Relaxed structures: amorphous Ta56Sc44 oxide

A learned potential made each cell by melting and quenching, and DFT then relaxed it at 0 K.

A cell of the glass, with its volume free (O66Sc14Ta18), relaxed in r2SCAN+rVV10:
98
Lattice="10.7773 0 0 0 10.7773 0 0 0 10.7773" pbc="T T T"
O 0.425 6.003 0.359
Sc 5.772 2.193 0.683
O 10.16 9.857 0.731
Ta 10.606 0.845 0.805
O 2.201 7.896 0.845
O 1.581 3.377 0.934
O 6.132 0.303 1.031
O 7.214 5.569 1.021
Sc 9.232 6.146 1.027
O 4.263 3.853 1.071
Ta 5.466 9.389 1.183
O 4.608 6.548 1.397
O 9.092 1.565 1.566
Sc 1.867 9.654 1.788
Ta 5.712 5.16 2.073
O 6.701 8.416 2.09
O 3.829 9.812 2.09
O 0.956 0.707 2.32
O 6.481 3.284 2.26
O 9.85 7.505 2.321
Ta 2.813 3.504 2.364
Sc 2.833 6.854 2.472
O 9.528 4.433 2.622
O 3.888 1.841 2.747
O 1.686 5.139 2.818
Sc 8.312 2.776 2.875
O 1.559 8.216 3.425
O 4.077 4.765 3.522
O 6.301 6.032 3.605
O 1.649 2.904 3.883
Ta 0.148 4.295 3.868
Ta 4.258 0.463 4.046
O 4.135 7.619 3.952
Ta 10.284 8.026 4.037
O 5.733 10.129 4.034
O 9.948 2.331 4.123
Sc 6.625 8.252 4.111
Sc 0.811 0.966 4.35
O 10.724 6.095 4.474
O 10.667 9.966 4.522
O 2.605 10.524 4.514
O 8.528 8.333 4.588
O 7.526 2.55 4.836
Ta 4.549 6.076 4.994
Sc 2.377 8.432 5.45
O 4.561 1.474 5.6
O 10.318 4.089 5.749
O 2.916 6.286 5.843
O 6.092 7.157 5.795
Ta 9.073 2.447 5.987
O 0.283 7.877 6.01
O 8.735 0.501 6.141
O 5.681 4.8 6.057
Sc 5.959 2.834 6.2
O 0.263 1.607 6.331
O 4.069 8.72 6.525
O 8.732 6.37 6.579
Sc 10.409 9.801 6.607
Sc 10.674 5.976 6.68
O 7.856 3.802 7.01
Ta 7.053 5.869 7.027
O 1.66 9.625 7.004
O 6.404 1.54 7.644
O 4.341 3.325 7.734
O 6.239 9.817 7.678
O 8.88 9.237 7.77
Ta 7.806 0.127 7.922
O 2.305 1.087 8.124
Sc 4.388 1.272 8.074
O 9.01 1.908 8.053
Ta 0.576 1.93 8.23
O 6.02 7.079 8.229
Ta 4.862 8.657 8.16
O 10.393 3.782 8.33
O 0.082 0.074 8.596
O 0.681 5.948 8.619
O 1.915 3.359 8.896
O 7.613 5.331 8.869
O 3.015 8.034 8.94
Ta 1.968 9.981 8.884
O 3.954 10.267 8.939
Ta 8.428 3.602 9.088
O 0.561 8.524 9.382
Ta 3.899 3.909 9.488
O 5.248 5.084 9.742
O 8.135 10.724 9.722
Sc 9.338 9.067 9.802
Ta 1.676 7.056 9.947
O 4.388 2.096 9.973
O 0.018 2.161 10.144
Ta 0.64 4.319 10.073
O 2.612 5.325 10.129
O 7.222 2.763 10.167
Sc 6.547 6.684 10.212
O 5.499 8.536 10.265
O 8.46 7.425 10.418
O 9.474 4.361 10.548
O 1.732 10.646 10.708

A cell of the glass, with its volume free (O66Sc14Ta18), relaxed in r2SCAN+rVV10:
98
Lattice="10.7051 0 0 0 10.7051 0 0 0 10.7051" pbc="T T T"
Ta 9.695 0.406 0.044
O 0.953 0.732 0.193
O 4.499 5.932 0.311
Sc 0.503 7.907 0.281
O 3.908 0.331 0.549
O 9.659 6.486 0.497
O 2.161 6.67 0.523
Ta 5.655 10.487 0.514
O 6.718 1.465 0.849
Ta 6.522 3.39 0.771
O 5.232 8.66 0.768
O 0.426 3.795 0.971
O 7.25 5.2 0.981
Ta 5.964 6.938 1.002
O 2.638 2.4 1.079
Sc 3.212 4.53 1.167
O 9.311 1.913 1.394
O 1.788 9.257 1.406
O 8.809 10.155 1.436
Ta 2.338 0.35 1.759
O 4.944 3.783 1.979
O 7.592 7.393 2.039
Ta 9.235 6.326 2.333
Sc 2.686 7.558 2.389
O 0.258 7.189 2.476
O 6.37 10.298 2.478
Ta 10.623 2.883 2.597
O 0.881 1.211 2.694
Sc 7.849 1.207 2.713
O 7.231 3.176 2.776
O 4.697 7.382 2.834
O 2.683 5.508 2.867
O 9.436 4.614 3.123
Sc 7.966 9.078 3.112
O 3.311 10.643 3.323
O 1.22 3.589 3.709
Ta 5.63 3.793 3.819
O 6.089 5.573 3.953
O 9.025 7.46 4.006
O 9.452 2.186 4.071
O 2.169 8.362 4.127
O 5.737 1.607 4.191
Sc 5.308 10.274 4.305
O 8.526 10.64 4.258
Sc 0.317 7.759 4.543
O 6.628 8.525 4.533
O 3.935 3.601 4.605
O 0.264 9.797 4.617
Ta 2.332 4.81 4.684
Ta 4.985 7.246 4.789
Sc 8.545 3.761 5.045
O 4.188 8.926 5.33
Ta 2.305 10.092 5.296
Ta 10.032 0.63 5.403
O 0.821 5.872 5.351
O 3.551 6.165 5.367
O 1.167 1.038 5.606
O 6.622 3.427 5.557
O 3.87 0.698 5.793
Sc 7.955 7.399 5.873
O 8.913 5.437 6.026
Ta 5.453 1.76 6.138
O 6.345 0.115 6.265
O 1.929 3.72 6.288
O 6.059 6.739 6.276
O 10.136 7.693 6.417
O 9.262 2.394 6.546
O 1.743 9.33 6.849
O 9.542 10.447 7.019
Ta 10.466 5.832 7.196
O 4.419 2.931 7.345
O 7.518 8.446 7.544
O 6.893 2.192 7.774
Ta 2.793 3.847 7.906
Sc 7.432 10.355 7.89
O 1.615 5.629 7.962
Sc 0.063 8.878 7.975
O 9.686 4.362 8.296
O 4.134 5.248 8.328
O 7 5.518 8.322
Sc 5.989 7.275 8.267
Ta 8.776 2.597 8.418
Sc 5.865 3.946 8.458
O 9.807 6.873 8.62
O 2.124 2.231 8.656
O 4.138 7.789 8.914
O 1.458 7.894 9.181
O 8.462 0.789 9.311
Ta 2.863 6.575 9.39
O 6.147 10.244 9.466
O 10.293 2.195 9.592
Sc 8.405 5.693 9.723
O 7.767 3.549 9.845
O 2.354 4.354 9.943
O 10.197 9.453 9.92
O 6.933 7.254 10.128
O 5.151 3.389 10.228
Ta 1.359 2.644 10.366

A cell of the glass, with its volume free (O66Sc14Ta18), relaxed in r2SCAN+rVV10:
98
Lattice="10.7492 0 0 0 10.7492 0 0 0 10.7492" pbc="T T T"
O 6.043 3.207 0.04
Sc 9.179 8.47 0.118
O 7.104 8.49 0.18
Ta 7.787 3.008 0.491
O 5.073 7.043 0.616
Ta 1.475 8.719 0.795
Sc 1.259 3.77 0.979
O 3.435 4.118 1.054
O 10.481 9.748 1.075
O 10.509 2.5 1.253
O 9.444 6.966 1.428
Ta 3.789 0.603 1.646
O 2.205 10.242 1.742
O 5.193 9.981 1.904
O 2.522 2.056 1.986
Sc 0.387 0.85 2.123
Ta 6.003 7.945 2.062
O 8.034 3.713 2.212
O 1.392 7.378 2.208
O 7.059 6.509 2.537
O 5.107 1.692 2.69
O 0.296 4.673 2.682
Ta 3.955 3.493 2.791
Ta 10.378 6.615 2.948
O 9.337 0.933 3.052
O 5.572 4.306 3.123
O 4.606 7.666 3.223
O 7.068 9.248 3.253
Sc 9.552 2.982 3.39
O 2.917 5.056 3.363
O 10.031 8.276 3.827
Ta 5.747 10.633 3.817
O 3.77 0.032 3.885
O 0.662 2.117 3.868
Ta 7.118 5.087 3.916
Sc 2.878 6.972 3.909
O 9.025 5.732 4.126
Sc 8.886 10.059 4.142
Sc 1.406 4.1 4.374
O 3.141 2.882 4.451
O 2.202 8.817 4.493
O 7.251 0.629 4.651
O 7.766 3.478 4.787
O 0.845 6.265 4.81
O 6.251 6.071 5.197
O 10.619 10.408 5.249
O 5.218 9.437 5.341
O 10.415 3.688 5.4
Sc 0.494 8.547 5.535
Ta 3.253 9.962 5.622
Sc 0.302 1.507 5.761
O 5.187 1.714 5.791
O 2.404 0.875 5.912
O 3.668 6.962 5.877
O 8.43 8.983 5.924
Sc 9.963 5.504 5.988
Sc 7.199 2.083 6.155
Sc 5.555 7.614 6.268
Ta 3.573 2.452 6.384
O 3.593 4.363 6.441
O 9.1 1.352 6.784
O 8.1 6.292 6.93
O 1.928 9.185 6.942
O 1.536 2.685 7.114
O 10.416 7.392 7.115
Ta 8.548 8.17 7.531
O 4.012 10.22 7.513
O 7.188 3.607 7.617
O 1.322 5.185 7.594
Ta 3.184 5.894 7.55
O 9.845 4.779 8.033
O 6.722 8.369 7.999
O 6.93 0.85 8.06
O 4.424 7.419 8.148
O 4.174 2.252 8.22
Ta 7.863 5.055 8.479
O 1.95 7.253 8.457
Ta 8.743 0.815 8.611
Ta 0.709 3.436 8.63
Sc 5.096 0.535 8.846
Ta 2.873 9.037 8.753
O 9.136 9.694 8.774
O 10.199 2.096 8.944
Ta 0.203 6.438 8.908
O 3.834 5.01 9.012
O 6.427 6.007 9.212
O 9.02 6.972 9.238
O 4.734 9.443 9.69
O 1.744 10.089 9.703
Ta 5.705 7.737 9.754
O 1.96 2.906 9.903
Sc 4.083 3.335 10.042
O 0.578 4.995 10.122
O 8.526 4.295 10.166
O 0.298 7.81 10.252
O 8.182 1.296 10.422
O 2.901 8.053 10.582
O 4.24 1.17 10.676

A cell of the glass, with its volume free (O66Sc14Ta18), relaxed in r2SCAN+rVV10:
98
Lattice="10.8128 0 0 0 10.8128 0 0 0 10.8128" pbc="T T T"
O 3.545 7.512 0.065
O 9.576 2.794 0.223
Sc 5.555 8.628 0.226
O 1.926 2.388 0.544
O 10.581 0.552 0.667
O 4.862 2.337 0.693
O 9.438 6.098 0.913
Sc 3.415 3.753 0.973
O 2.238 10.487 0.986
Ta 8.591 4.384 1.112
Ta 0.524 9.688 1.232
Ta 6.285 1.426 1.437
O 6.186 10.299 1.391
O 9.525 8.73 1.495
O 7.711 2.607 1.734
Ta 2.889 7.004 1.731
O 2.02 5.209 1.843
O 6.994 4.941 1.924
O 6.462 7.727 1.887
O 4.435 5.742 2.036
O 1.164 7.81 2.021
Sc 9.56 1.717 2.129
Sc 7.747 9.358 2.241
Ta 2.028 1.14 2.267
O 9.711 3.93 2.635
O 3.776 8.406 2.627
Sc 10.241 7.01 2.68
O 8.239 0.404 2.899
O 3.092 2.718 2.9
Ta 6.055 6.193 2.936
O 0.574 2.116 2.999
O 0.629 10.395 3.056
O 5.748 1.51 3.243
Sc 1.21 4.114 3.359
O 3.11 0.141 3.497
O 8.088 6.419 3.819
O 0.152 5.72 3.921
O 5.3 7.513 4.322
O 10.012 8.301 4.317
O 7.452 9.154 4.257
Sc 4.133 1.612 4.433
O 5.477 5.111 4.505
Ta 3.91 8.964 4.546
Sc 6.949 0.438 4.591
Sc 9.307 4.709 4.611
O 2.102 8.071 4.568
O 7.845 3.426 4.809
O 5.135 10.34 4.929
Sc 0.762 9.52 4.981
O 2.351 4.73 5.133
Ta 8.408 7.825 5.225
O 0 3.379 5.362
O 5.623 2.004 5.741
O 2.633 2.102 5.843
Ta 5.23 6.262 6
O 2.646 10.221 5.959
O 8.139 1.004 6.152
O 9.289 6.113 6.194
O 3.939 7.822 6.202
Sc 2.059 6.816 6.253
O 10.792 0.057 6.413
Ta 6.895 3.2 6.385
Ta 1.464 3.634 6.403
O 6.777 7.26 6.438
O 0.641 8.22 6.702
O 8.633 8.989 6.694
O 6.059 4.757 6.947
Ta 2.513 0.728 7.314
O 0.885 5.265 7.265
O 3.75 5.657 7.28
Ta 9.198 10.794 7.345
O 8.529 3.836 7.501
O 4.212 0.993 7.978
O 1.469 2.331 8.042
Ta 9.781 5.52 7.999
O 7.036 10.277 8.081
O 6.767 2.304 8.186
Sc 7.188 8.137 8.331
O 2.376 7.531 8.468
Ta 0.764 8.701 8.552
O 1.656 10.426 8.637
O 9.564 1.317 8.725
O 8.348 6.549 8.779
O 9.766 9.403 8.788
Ta 5.898 0.599 8.965
O 10.715 6.871 8.985
O 10.221 3.966 9.118
Ta 3.775 6.412 9.076
O 5.417 7.316 9.062
Ta 8.381 2.861 9.242
O 4.966 10.189 9.948
Sc 0.449 2.152 9.967
O 3.527 4.89 10.098
O 7.612 4.258 10.222
O 7.151 1.307 10.315
O 7.455 8.535 10.32
Sc 9.324 7.717 10.375
O 0.629 8.571 10.502

A cell of the glass, with its volume free (O66Sc14Ta18), relaxed in r2SCAN+rVV10:
98
Lattice="10.8242 0 0 0 10.8242 0 0 0 10.8242" pbc="T T T"
O 3.919 1.171 0.065
O 2.505 9.641 0.103
O 6.525 4.227 0.303
O 4.549 6.505 0.31
Ta 10.544 2.219 0.378
O 8.635 2.566 0.395
Ta 5.182 2.802 0.406
Ta 9.994 9.961 0.433
O 8.197 9.749 0.727
O 3.897 3.947 1.204
O 2.267 7.477 1.227
O 9.053 5.077 1.337
Ta 3.039 5.701 1.267
O 6.955 7.059 1.305
O 5.185 9.943 1.336
O 0.092 0.485 1.484
O 10.653 8.639 1.679
Sc 6.826 8.94 1.913
O 5.508 1.777 2.016
O 0.04 2.882 2.13
Sc 1.915 9.259 2.059
O 1.679 5.285 2.676
Sc 7.712 5.624 2.786
O 2.978 0.038 2.889
Ta 4.79 0.249 2.932
Sc 10.559 4.75 2.877
O 9.662 6.632 3.127
O 3.912 6.208 3.28
O 6.135 4.504 3.376
Ta 9.895 8.404 3.512
O 8.091 8.834 3.539
Sc 0.187 1.151 3.571
O 0.502 9.847 3.647
O 5.665 9.421 3.722
O 1.9 7.955 3.836
O 9.213 0.802 3.957
O 8.923 4.358 4.035
O 6.786 6.786 4.263
Ta 2.151 6.105 4.477
Ta 5.251 5.555 4.579
O 5.142 0.866 4.733
O 0.49 5.342 4.921
O 0.212 2.744 5.004
Ta 6.617 8.552 5.245
O 3.418 4.823 5.298
O 10.439 8.139 5.304
O 1.164 0.408 5.399
Ta 1.444 9.302 5.403
Sc 8.593 0.855 5.748
Ta 9.635 4.059 5.797
O 4.928 7.34 5.798
O 3.244 9.824 5.805
O 7.912 9.793 5.833
O 2.292 7.252 6.14
O 3.07 1.871 6.174
O 8.257 2.848 6.329
O 5.773 4.776 6.327
Ta 4.367 0.373 6.439
Ta 1.069 1.991 6.692
O 9.129 5.647 6.734
O 5.643 9.722 6.709
O 7.327 7.591 6.845
O 10.187 1.018 6.961
Sc 3.999 3.704 7.019
O 5.478 2.111 7.112
O 0.812 9.131 7.181
O 0.051 3.645 7.294
Sc 10.184 7.494 7.285
Ta 3.815 7.063 7.423
Sc 7.195 5.68 7.548
O 7.795 0.537 7.897
O 3.131 5.427 7.902
O 2.244 3.128 7.999
Sc 7.318 9.351 7.991
Ta 6.99 2.16 8.215
O 9.182 8.941 8.21
O 1.484 0.819 8.277
Sc 10.612 10.435 8.32
O 4.009 0.305 8.443
O 5.493 6.45 8.489
O 0.571 6.621 8.602
O 7.725 3.869 8.656
O 3.351 8.223 8.799
Sc 1.114 4.736 8.855
Ta 2.893 1.756 9.361
O 4.249 3.174 9.4
O 7.856 6.148 9.647
O 6.135 8.728 9.814
O 6.368 1.768 9.905
O 0.143 9.042 9.945
O 10.012 0.687 10.01
O 10.326 3.952 10.048
Sc 1.723 7.772 10.049
Ta 6.177 6.91 10.306
Sc 4.278 9.965 10.269
O 1.505 2.373 10.507
Ta 8.443 4.346 10.537
O 1.996 5.467 10.558

A cell of the glass, with its volume free (O66Sc14Ta18), relaxed in r2SCAN+rVV10:
98
Lattice="10.7743 0 0 0 10.7743 0 0 0 10.7743" pbc="T T T"
O 5.788 2.222 0.027
O 0.503 9.289 0.002
Sc 4.519 0.509 0.193
O 4.184 7.332 0.177
Sc 2.491 8.641 0.163
O 2.749 4.625 0.344
Sc 9.986 3.079 0.45
O 8.114 2.372 0.733
O 7.56 8.751 0.844
O 3.022 1.764 0.892
Ta 6.019 7.39 0.878
Sc 9.638 8.536 1.004
Sc 0.992 5.64 1.215
O 10.399 1.165 1.316
O 3.56 9.868 1.385
O 6.61 5.898 1.699
O 1.965 7.642 1.93
O 5.804 0.369 1.982
O 0.164 3.852 1.99
O 10.037 6.883 1.988
Sc 6.69 2.185 2.195
O 5.64 8.254 2.47
O 9.455 9.347 2.773
Sc 7.07 9.844 2.768
Ta 10.084 0.48 2.957
O 8.193 0.759 2.951
O 1.316 10.688 2.965
Ta 3.066 10.295 3.131
O 5.035 3.173 3.157
O 4.046 6.065 3.222
O 1.393 5.494 3.298
Ta 2.523 6.964 3.638
O 7.721 3.139 3.721
Sc 5.94 6.281 3.681
O 2.211 2.929 3.766
Ta 0.503 3.796 3.942
Ta 9.666 7.054 3.86
O 7.748 7.447 3.98
O 3.959 0.774 4.161
O 10.343 2.078 4.167
O 9.731 5.286 4.198
O 3.242 8.782 4.227
Ta 3.934 2.689 4.515
O 0.573 7.84 4.505
O 6.906 9.917 4.937
O 10.578 10.413 4.928
O 6.509 5.07 5.083
O 5.498 7.652 5.309
Ta 7.289 3.433 5.443
O 2.579 6.703 5.618
O 5.652 2.288 5.695
O 0.944 4.259 5.678
O 9.275 7.959 5.818
Ta 7.26 8.24 5.79
Sc 9.883 1.203 6.049
O 3.765 4.003 5.954
O 7.993 1.513 6.102
Ta 0.242 9 6.101
Sc 3.811 8.137 6.346
O 8.915 3.97 6.423
Sc 6.345 0.462 6.464
O 2.088 9.552 6.588
O 3.359 1.518 6.687
Sc 2.323 5.113 6.809
O 4.623 9.921 7.078
O 7.006 6.917 7.174
O 9.914 10.262 7.225
O 0.096 2.281 7.353
O 7.29 9.46 7.505
Sc 4.632 2.915 7.599
O 6.327 4.193 7.571
Ta 3.094 0.055 7.871
Ta 9.973 3.76 7.932
O 0.523 5.176 8.001
O 3.607 6.738 8.012
O 0.369 8.302 8.029
O 6.301 1.631 8.212
Ta 6.858 5.68 8.528
O 1.268 0.198 8.701
O 3.224 4.169 8.665
O 8.69 5.464 8.761
O 3.673 1.649 9.137
Ta 10.578 9.919 9.057
O 8.791 2.823 9.162
Sc 10.556 6.538 9.216
Ta 7.498 9.211 9.381
O 6.585 7.557 9.636
O 9.212 8.273 9.636
O 3.505 9.896 9.575
O 8.844 0.019 9.655
Ta 3.547 5.901 9.71
Ta 7.314 1.641 9.853
O 0.786 2.77 9.928
O 5.426 5.369 9.856
O 1.762 6.8 10.114
O 6.376 10.57 10.063
Ta 2.575 2.871 10.274
O 10.396 5.173 10.635
